Relaxed surfaces of ScReIr4As2Cs (P4/mmm)

Miller indices refer to the conventional cell with roughly a = 4.0 Å, c = 11.2 Å. A slab's termination, or an adsorbate's site, needn't be the most stable one. Unless it was free, the lattice is the bulk crystal's, which may come from another functional.

A (001) slab (4 As, 2 Cs, 8 Ir, 2 Re and 2 Sc atoms), relaxed in r2SCAN:
18
Lattice="5.7097 0 0 0 5.7097 0 0 0 27.5535" pbc="T T F"
Cs 2.855 0 8.493
As 0 0 10.507
As 2.855 2.855 10.507
Ir 1.422 1.433 11.913
Ir 4.288 1.433 11.913
Ir 1.422 4.277 11.913
Ir 4.288 4.277 11.913
Sc 0 0 13.777
Re 2.855 0 13.752
Re 0 2.855 13.801
Sc 2.855 2.855 13.777
Ir 1.433 1.422 15.64
Ir 4.277 1.422 15.64
Ir 1.433 4.288 15.64
Ir 4.277 4.288 15.64
As 0 0 17.046
As 2.855 2.855 17.046
Cs 0 2.855 19.061

A (112) slab (12 As, 6 Cs, 24 Ir, 6 Re and 6 Sc atoms), relaxed in r2SCAN:
54
Lattice="5.7097 0 0 0 12.5478 0 0 0 31.2053" pbc="T T F"
As 0 2.047 7.455
Sc 2.855 11.293 8.459
Cs 2.855 5.577 8.639
Ir 1.415 0.91 8.953
Ir 4.295 0.91 8.953
Re 0 11.466 9.629
Ir 1.412 9.384 9.8
Ir 4.298 9.384 9.8
As 0 7.373 10.111
As 2.855 1.787 10.677
Cs 0 3.829 11.498
Ir 1.496 12.359 11.51
Ir 4.213 12.359 11.51
Re 2.855 10.095 11.82
Sc 0 10.037 12.025
Ir 1.407 7.727 12.176
Ir 4.302 7.727 12.176
As 2.855 5.851 12.752
As 0 0.377 13.371
Ir 1.447 11.038 14.054
Ir 4.263 11.038 14.054
Cs 2.855 2.428 14.269
Sc 2.855 8.68 14.33
Re 0 8.677 14.396
Ir 1.416 6.359 14.682
Ir 4.294 6.359 14.682
As 0 4.43 15.212
As 2.855 11.586 15.984
Ir 1.439 9.657 16.514
Ir 4.271 9.657 16.514
Re 2.855 7.339 16.799
Cs 0 1.04 16.927
Sc 0 7.336 16.866
Ir 1.408 4.978 17.142
Ir 4.302 4.978 17.142
As 2.855 3.091 17.824
As 0 10.165 18.444
Ir 1.448 8.289 19.02
Ir 4.262 8.289 19.02
Sc 2.855 5.979 19.17
Re 0 5.921 19.376
Ir 1.359 3.657 19.686
Ir 4.351 3.657 19.686
Cs 2.855 12.187 19.697
As 0 1.681 20.518
As 2.855 8.643 21.085
Ir 1.443 6.631 21.396
Ir 4.267 6.631 21.396
Re 2.855 4.55 21.567
Ir 1.44 2.557 22.242
Ir 4.27 2.557 22.242
Cs 0 10.441 22.555
Sc 0 4.722 22.736
As 2.855 1.42 23.74

A (113) slab (20 As, 10 Cs, 40 Ir, 10 Re and 10 Sc atoms), relaxed in r2SCAN with the first 24 atoms held:
90
Lattice="5.7097 0 0 0 28.1566 0 0 0 27.709" pbc="T T F"
As 0 2.804 11.869
As 2.855 16.883 11.869
Cs 2.855 13.302 12.722
Cs 0 27.38 12.722
As 2.855 9.721 13.574
As 0 23.8 13.574
Ir 1.427 3.044 13.851
Ir 4.282 3.044 13.851
Sc 0 5.394 13.855
Re 2.855 5.394 13.855
Ir 1.427 7.745 13.858
Ir 4.282 7.745 13.858
Ir 1.427 17.122 13.851
Ir 4.282 17.122 13.851
Re 0 19.473 13.855
Sc 2.855 19.473 13.855
Ir 1.427 21.823 13.858
Ir 4.282 21.823 13.858
As 2.855 1.068 14.135
As 0 15.146 14.135
Cs 0 11.565 14.987
Cs 2.855 25.644 14.987
As 0 7.984 15.84
As 2.855 22.063 15.84
Cs 0 4.204 7.469
As 2.855 12.56 8.2
As 0 26.711 8.293
Sc 2.855 23.108 8.535
Sc 0 9.007 8.567
Ir 1.453 6.833 9.445
Ir 4.256 6.833 9.445
Ir 1.458 11.068 9.377
Ir 4.252 11.068 9.377
Ir 1.392 25.152 9.394
Ir 4.317 25.152 9.394
As 2.855 4.775 9.483
As 0 18.895 9.48
Ir 1.422 20.92 9.451
Ir 4.288 20.92 9.451
Re 2.855 8.945 9.616
Cs 0 15.167 9.597
Re 0 23.015 9.628
Cs 2.855 1.038 10.111
As 0 11.566 11.226
As 2.855 25.633 11.246
Re 0 7.185 11.544
Ir 1.43 4.773 11.556
Ir 4.28 4.773 11.556
Ir 1.368 9.465 11.626
Ir 4.342 9.465 11.626
Ir 1.426 18.848 11.56
Ir 4.284 18.848 11.56
Re 2.855 21.271 11.554
Ir 1.488 23.549 11.636
Ir 4.222 23.549 11.636
Sc 2.855 7.077 11.706
Sc 0 21.146 11.692
Sc 2.855 3.721 16.017
Sc 0 17.791 16.003
Ir 1.367 1.318 16.073
Ir 4.342 1.318 16.073
Ir 1.429 6.02 16.149
Ir 4.281 6.02 16.149
Ir 1.487 15.402 16.083
Ir 4.223 15.402 16.083
Re 0 3.597 16.154
Re 2.855 17.682 16.165
Ir 1.425 20.094 16.153
Ir 4.284 20.094 16.153
As 2.855 13.301 16.483
As 0 27.391 16.463
Cs 0 23.829 17.598
Re 2.855 1.852 18.081
Cs 2.855 9.7 18.111
Re 0 15.922 18.093
As 2.855 5.972 18.229
As 0 20.092 18.226
Ir 1.433 3.948 18.258
Ir 4.277 3.948 18.258
Ir 1.397 13.8 18.333
Ir 4.313 13.8 18.333
Ir 1.402 18.034 18.264
Ir 4.308 18.034 18.264
Ir 1.462 27.872 18.315
Ir 4.247 27.872 18.315
Sc 2.855 15.86 19.142
Sc 0 1.759 19.174
As 2.855 26.312 19.416
As 0 12.308 19.51
Cs 2.855 20.664 20.24

A (113) slab (20 As, 10 Cs, 40 Ir, 10 Re and 10 Sc atoms), relaxed in r2SCAN with the first 34 atoms held:
90
Lattice="5.7097 0 0 0 28.1566 0 0 0 28.2701" pbc="T T F"
As 0 11.458 12.722
As 2.855 25.536 12.722
Ir 1.427 4.781 12.999
Ir 4.282 4.781 12.999
Re 0 7.131 13.002
Sc 2.855 7.131 13.002
Ir 1.427 9.482 13.005
Ir 4.282 9.482 13.005
Ir 1.427 18.859 12.999
Ir 4.282 18.859 12.999
Sc 0 21.21 13.002
Re 2.855 21.21 13.002
Ir 1.427 23.56 13.005
Ir 4.282 23.56 13.005
As 0 2.804 13.283
As 2.855 16.883 13.283
Cs 2.855 13.302 14.135
Cs 0 27.38 14.135
As 2.855 9.721 14.987
As 0 23.8 14.987
Ir 1.427 3.044 15.265
Ir 4.282 3.044 15.265
Sc 0 5.394 15.268
Re 2.855 5.394 15.268
Ir 1.427 7.745 15.271
Ir 4.282 7.745 15.271
Ir 1.427 17.122 15.265
Ir 4.282 17.122 15.265
Re 0 19.473 15.268
Sc 2.855 19.473 15.268
Ir 1.427 21.823 15.271
Ir 4.282 21.823 15.271
As 2.855 1.068 15.548
As 0 15.146 15.548
As 2.855 28.091 7.119
Sc 0 24.784 7.556
Ir 1.413 26.816 8.466
Ir 4.297 26.816 8.466
As 2.855 20.652 8.624
Ir 1.428 22.673 8.594
Ir 4.281 22.673 8.594
Re 2.855 24.753 8.773
Cs 0 3.385 9.109
Cs 2.855 17.178 9.341
As 2.855 12.794 9.899
Sc 0 9.046 9.98
As 0 27.408 10.346
Ir 1.438 20.611 10.709
Ir 4.272 20.611 10.709
Re 0 23.027 10.712
Ir 1.434 6.831 10.84
Ir 4.276 6.831 10.84
Ir 1.46 11.118 10.829
Ir 4.25 11.118 10.829
Sc 2.855 22.917 10.837
Ir 1.363 25.317 10.789
Ir 4.347 25.317 10.789
As 2.855 4.793 10.892
Re 2.855 8.953 10.936
As 0 18.661 10.999
Cs 2.855 1.078 11.652
Cs 0 14.993 11.734
Cs 2.855 25.69 16.537
Cs 0 11.447 16.618
Re 0 3.573 17.334
As 2.855 22.021 17.271
Ir 1.395 1.408 17.441
Ir 4.315 1.408 17.441
Ir 1.421 5.695 17.43
Ir 4.288 5.695 17.43
As 0 7.733 17.378
Sc 0 17.765 17.433
Ir 1.492 15.365 17.481
Ir 4.218 15.365 17.481
Re 2.855 17.655 17.558
Ir 1.417 20.071 17.561
Ir 4.293 20.071 17.561
As 2.855 13.275 17.924
Sc 2.855 3.48 18.29
As 0 27.888 18.371
Cs 0 23.504 18.93
Cs 2.855 9.142 19.163
Re 0 15.929 19.498
As 0 20.03 19.646
Ir 1.427 18.009 19.675
Ir 4.283 18.009 19.675
Ir 1.441 13.865 19.804
Ir 4.268 13.865 19.804
Sc 2.855 15.898 20.714
As 0 12.589 21.149

A (101) slab (12 As, 6 Cs, 24 Ir, 6 Re and 6 Sc atoms), relaxed in r2SCAN with the first 22 atoms held:
54
Lattice="8.0748 0 0 4.0374 11.8805 0 0 0 27.6165" pbc="T T F"
Ir 4.037 11.579 11.832
Ir 8.075 11.579 11.832
As 4.037 6.067 11.987
As 8.075 6.067 11.987
Ir 6.056 7.38 12.461
Ir 10.093 7.38 12.461
Cs 2.019 3.196 13.096
Cs 6.056 3.196 13.096
Sc 4.037 9.136 13.096
Sc 8.075 9.136 13.096
Ir 6.056 10.893 13.731
Ir 10.093 10.893 13.731
As 4.037 0.325 14.205
As 8.075 0.325 14.205
Ir 4.037 6.694 14.36
Ir 8.075 6.694 14.36
Re 6.056 8.45 14.995
Re 10.093 8.45 14.995
Ir 4.037 10.207 15.629
Ir 8.075 10.207 15.629
As 4.037 4.695 15.784
As 8.075 4.695 15.784
As 4.037 7.956 7.995
As 8.075 7.956 7.995
Ir 6.056 8.751 8.904
Ir 10.093 8.751 8.904
Sc 4.037 10.719 9.01
Sc 8.075 10.719 9.01
Cs 2.019 4.902 9.07
Cs 6.056 4.902 9.07
As 4.037 1.621 10.04
As 8.075 1.621 10.04
Ir 2.019 0.396 10.149
Ir 6.056 0.396 10.149
Ir 4.037 8.133 10.633
Ir 8.075 8.133 10.633
Re 6.056 9.914 11.132
Re 10.093 9.914 11.132
Ir 6.056 6.008 16.261
Ir 10.093 6.008 16.261
Sc 4.037 7.836 16.712
Sc 8.075 7.836 16.712
Cs 2.019 1.794 17.268
Cs 6.056 1.794 17.268
Ir 6.056 9.501 17.562
Ir 10.093 9.501 17.562
Ir 4.037 5.646 18.17
Ir 8.075 5.646 18.17
As 4.037 10.755 18.174
As 8.075 10.755 18.174
Re 6.056 7.128 18.52
Re 10.093 7.128 18.52
Ir 4.037 8.449 19.235
Ir 8.075 8.449 19.235

A (100) slab (12 As, 6 Cs, 24 Ir, 6 Re and 6 Sc atoms), relaxed in r2SCAN with the first 18 atoms held:
54
Lattice="8.0748 0 0 0 11.1735 0 0 0 26.4735" pbc="T T F"
Sc 0 0 12.227
Sc 4.037 0 12.227
Ir 2.019 1.868 12.227
Ir 6.056 1.868 12.227
As 0 3.263 12.227
As 4.037 3.263 12.227
As 0 7.91 12.227
As 4.037 7.91 12.227
Ir 2.019 9.306 12.227
Ir 6.056 9.306 12.227
Re 2.019 0 14.246
Re 6.056 0 14.246
Ir 0 1.868 14.246
Ir 4.037 1.868 14.246
Cs 2.019 5.587 14.246
Cs 6.056 5.587 14.246
Ir 0 9.306 14.246
Ir 4.037 9.306 14.246
Sc 0.001 0 7.84
Sc 4.037 0 7.84
As 0 2.917 7.855
As 4.037 2.917 7.855
As 0 8.256 7.855
As 4.037 8.256 7.855
Ir 2.019 1.857 8.424
Ir 6.056 1.857 8.424
Ir 2.019 9.316 8.424
Ir 6.056 9.317 8.424
Cs 2.019 5.587 9.707
Cs 6.056 5.587 9.707
Re 2.019 0 10.129
Re 6.056 0 10.128
Ir 0 1.802 10.259
Ir 4.037 1.802 10.259
Ir 0 9.371 10.259
Ir 4.037 9.371 10.259
Sc 0 0 16.068
Sc 4.037 0 16.068
Ir 2.019 1.875 16.298
Ir 6.056 1.875 16.298
Ir 2.019 9.299 16.298
Ir 6.056 9.299 16.298
As 0 3.289 16.408
As 4.037 3.289 16.408
As 0 7.885 16.408
As 4.037 7.885 16.408
Re 2.019 0 18.012
Re 6.056 0 18.012
Ir 0 1.498 18.222
Ir 4.037 1.498 18.222
Ir 0 9.676 18.222
Ir 4.037 9.676 18.222
Cs 2.019 5.587 18.499
Cs 6.056 5.587 18.499

A (102) slab (16 As, 8 Cs, 32 Ir, 8 Re and 8 Sc atoms), relaxed in r2SCAN with the first 30 atoms held:
72
Lattice="8.0748 0 0 0 13.7858 0 0 0 29.4693" pbc="T T F"
Ir 2.019 10.57 12.556
Ir 6.056 10.57 12.556
As 0 4.046 12.823
As 4.037 4.046 12.823
Cs 2.019 0.981 13.098
Cs 6.056 0.981 13.098
Re 2.019 7.874 13.098
Re 6.056 7.874 13.098
As 0 11.701 13.374
As 4.037 11.701 13.374
Ir 2.019 5.178 13.641
Ir 6.056 5.178 13.641
Ir 0 9.387 14.192
Ir 4.037 9.387 14.192
Sc 0 6.691 14.735
Sc 4.037 6.691 14.735
Ir 0 3.995 15.277
Ir 4.037 3.995 15.277
Ir 2.019 8.205 15.829
Ir 6.056 8.205 15.829
As 0 1.682 16.096
As 4.037 1.682 16.096
Re 2.019 5.509 16.371
Re 6.056 5.509 16.371
Cs 2.019 12.402 16.371
Cs 6.056 12.402 16.371
As 0 9.336 16.646
As 4.037 9.336 16.646
Ir 2.019 2.813 16.913
Ir 6.056 2.813 16.913
Sc 0 11.638 8.037
Ir 0 9.125 9.036
Ir 4.037 9.079 9.06
As 0 6.584 9.423
As 4.037 6.589 9.449
Ir 1.989 12.732 9.401
Ir 6.086 12.732 9.402
As 4.037 0.118 9.525
As 0 0.183 9.67
Cs 2.023 3.533 9.69
Cs 6.051 3.533 9.69
Re 2.054 10.302 9.887
Re 6.02 10.302 9.887
Ir 2 7.587 10.364
Ir 6.074 7.587 10.364
Ir 4.037 11.785 10.947
Ir 0 11.762 11.009
Sc 0 9.023 11.584
Sc 4.037 9.003 11.585
Ir 0 6.329 11.95
Ir 4.037 6.324 11.943
Ir 0 7.058 17.527
Ir 4.037 7.053 17.52
Sc 0 4.38 17.885
Sc 4.037 4.36 17.885
Ir 0 1.597 18.523
Ir 4.037 1.621 18.461
Ir 2.037 5.796 19.105
Ir 6.038 5.796 19.105
Re 1.983 3.081 19.582
Re 6.092 3.081 19.582
Cs 2.014 9.849 19.78
Cs 6.061 9.849 19.78
As 4.037 13.2 19.799
As 0 13.264 19.944
As 0 6.794 20.02
As 4.037 6.799 20.047
Ir 2.049 0.651 20.068
Ir 6.026 0.651 20.068
Ir 0 4.303 20.409
Ir 4.037 4.258 20.433
Sc 4.037 1.745 21.433

A (110) slab (8 As, 4 Cs, 16 Ir, 4 Re and 4 Sc atoms), relaxed in r2SCAN:
36
Lattice="5.7097 0 0 0 11.1735 0 0 0 27.7995" pbc="T T F"
Ir 1.558 9.541 8.448
Ir 4.151 9.541 8.448
Cs 2.855 5.467 8.959
Sc 0 0.317 9.077
As 0 7.948 9.394
As 0 3.019 9.507
Re 2.855 11.142 9.966
Ir 1.464 1.835 11.043
Ir 4.246 1.835 11.043
Ir 1.385 9.36 11.073
Ir 4.325 9.36 11.073
Cs 0 5.59 12.308
Re 0 0.026 12.371
As 2.855 3.385 12.404
As 2.855 7.922 12.452
Sc 2.855 11.108 12.694
Ir 1.451 1.944 13.847
Ir 4.259 1.944 13.847
Ir 1.404 9.234 13.942
Ir 4.306 9.234 13.942
Sc 0 0.07 15.095
As 0 3.257 15.337
As 0 7.793 15.385
Re 2.855 11.152 15.418
Cs 2.855 5.588 15.474
Ir 1.47 1.819 16.715
Ir 4.24 1.819 16.715
Ir 1.391 9.344 16.746
Ir 4.319 9.344 16.746
Re 0 0.037 17.823
As 2.855 8.16 18.282
As 2.855 3.231 18.395
Sc 2.855 10.862 18.712
Cs 0 5.714 18.818
Ir 1.297 1.638 19.341
Ir 4.413 1.638 19.341

A (312) slab (20 As, 10 Cs, 40 Ir, 10 Re and 10 Sc atoms), relaxed in r2SCAN:
90
Lattice="12.5478 0 0 5.1963 11.6621 0 0 0 28.6171" pbc="T T F"
Cs 8.069 2.004 7.539
As 6.239 9.732 7.799
Sc 12.684 2.864 8.535
Ir 0.8 0.191 8.764
Ir 3.486 6.218 8.78
As 2.645 1.658 9.052
Re 15.38 8.571 9.072
Ir 14.534 10.928 9.106
Sc 13.595 6.123 9.24
As 11.07 7.543 9.164
Ir 11.266 5.093 9.336
Cs 7.46 6.441 9.397
Ir 4.945 9.59 9.787
Re 11.264 0.552 9.968
Ir 2.32 3.823 9.971
Ir 13.077 8.699 10.082
Ir 10.459 2.859 10.224
As 12.397 11.162 10.288
Cs 8.956 10.062 10.737
As 4.312 5.008 10.768
Ir 1.043 1.676 11.097
Ir 3.665 7.377 11.118
Re 12.661 4.137 11.247
Ir 8.916 0.89 11.438
Ir 11.665 6.71 11.426
Sc 15.181 10.011 11.427
As 8.404 3.276 11.571
As 5.567 8.687 11.986
Cs 5.029 1.875 12.206
Ir 4.958 11.086 12.228
Ir 14.857 5.268 12.296
Re 13.894 7.692 12.437
Sc 11.254 1.944 12.602
Ir 10.245 4.539 12.595
Ir 12.781 10.32 12.568
As 9.673 6.917 12.836
As 1.679 0.677 13.206
Ir 13.606 3.036 13.575
Ir 16.227 8.832 13.572
Cs 6.303 5.579 13.685
Re 15.154 11.427 13.701
Ir 8.862 2.372 13.847
Sc 12.532 5.525 13.787
Ir 11.581 8.107 13.838
As 10.902 10.46 14.145
As 2.95 4.338 14.475
Ir 12.341 0.763 14.772
Ir 14.818 6.691 14.782
Sc 13.868 9.273 14.832
Re 11.245 3.371 14.919
Cs 7.548 9.219 14.934
Ir 7.598 0.1 15.045
Ir 10.173 5.965 15.047
As 6.977 2.458 15.414
As 4.178 7.881 15.783
Sc 9.949 1.192 16.018
Ir 16.154 10.259 16.024
Ir 13.619 4.478 16.052
Re 12.506 7.106 16.182
Ir 11.543 9.53 16.324
Cs 3.626 1.261 16.413
Ir 8.894 3.712 16.392
As 8.285 6.111 16.634
As 5.448 11.522 17.049
Ir 12.287 2.246 17.182
Sc 11.219 4.787 17.193
Ir 14.734 8.088 17.194
Re 13.739 10.661 17.372
Ir 7.612 1.46 17.522
Ir 10.187 7.421 17.502
Cs 4.895 4.735 17.883
As 9.54 9.79 17.851
As 14.002 3.636 18.332
Ir 10.744 0.277 18.396
Ir 13.322 6.099 18.538
Ir 11.532 10.975 18.649
Re 9.94 2.584 18.651
Ir 8.906 5.208 18.833
Cs 6.392 8.356 19.223
Ir 15.134 9.705 19.283
Sc 12.805 8.675 19.38
Ir 11.865 3.87 19.514
Re 11.02 6.227 19.547
As 15.33 7.254 19.456
As 6.01 1.478 19.567
Ir 10.366 8.58 19.84
Ir 7.855 2.944 19.855
Sc 8.519 0.272 20.085
As 7.612 5.066 20.82
Cs 0.587 1.131 21.08

A (102) slab (16 As, 8 Cs, 32 Ir, 8 Re and 8 Sc atoms), relaxed in r2SCAN with the first 32 atoms held:
72
Lattice="8.0748 0 0 0 13.7858 0 0 0 28.9271" pbc="T T F"
Ir 0 8.725 12.005
Ir 4.037 8.725 12.005
Ir 2.019 12.935 12.556
Ir 6.056 12.935 12.556
As 0 6.411 12.823
As 4.037 6.411 12.823
Cs 2.019 3.346 13.098
Cs 6.056 3.346 13.098
Re 2.019 10.239 13.098
Re 6.056 10.239 13.098
As 0 0.28 13.374
As 4.037 0.28 13.374
Ir 2.019 7.542 13.641
Ir 6.056 7.542 13.641
Ir 0 11.752 14.192
Ir 4.037 11.752 14.192
Sc 0 9.056 14.735
Sc 4.037 9.056 14.735
Ir 0 6.36 15.277
Ir 4.037 6.36 15.277
Ir 2.019 10.57 15.829
Ir 6.056 10.57 15.829
As 0 4.046 16.096
As 4.037 4.046 16.096
Cs 2.019 0.981 16.371
Cs 6.056 0.981 16.371
Re 2.019 7.874 16.371
Re 6.056 7.874 16.371
As 0 11.701 16.646
As 4.037 11.701 16.646
Ir 2.019 5.178 16.913
Ir 6.056 5.178 16.913
Sc 0 0.181 8.058
Sc 4.037 0.181 8.058
Ir 0 11.419 9.024
Ir 4.037 11.419 9.024
Ir 2.019 1.316 9.355
Ir 6.056 1.316 9.355
As 0 8.902 9.465
As 4.037 8.902 9.465
As 0 2.577 9.665
As 4.037 2.577 9.665
Cs 2.019 5.881 9.725
Cs 6.056 5.881 9.725
Re 2.019 12.628 9.885
Re 6.056 12.628 9.885
Ir 2.019 9.929 10.36
Ir 6.056 9.929 10.36
Ir 0 0.357 10.965
Ir 4.037 0.357 10.965
Sc 0 11.381 11.582
Sc 4.037 11.381 11.582
Ir 0 9.403 17.504
Ir 4.037 9.403 17.504
Sc 0 6.69 17.915
Sc 4.037 6.69 17.915
Ir 0 3.942 18.464
Ir 4.037 3.942 18.464
Ir 2.019 8.162 19.074
Ir 6.056 8.162 19.074
Re 2.019 5.415 19.625
Re 6.056 5.415 19.625
Cs 2.019 12.223 19.827
Cs 6.056 12.223 19.827
As 0 1.84 19.956
As 4.037 1.84 19.956
Ir 2.019 3.036 20.003
Ir 6.056 3.036 20.003
As 0 9.136 20.028
As 4.037 9.136 20.028
Ir 0 6.657 20.423
Ir 4.037 6.657 20.423
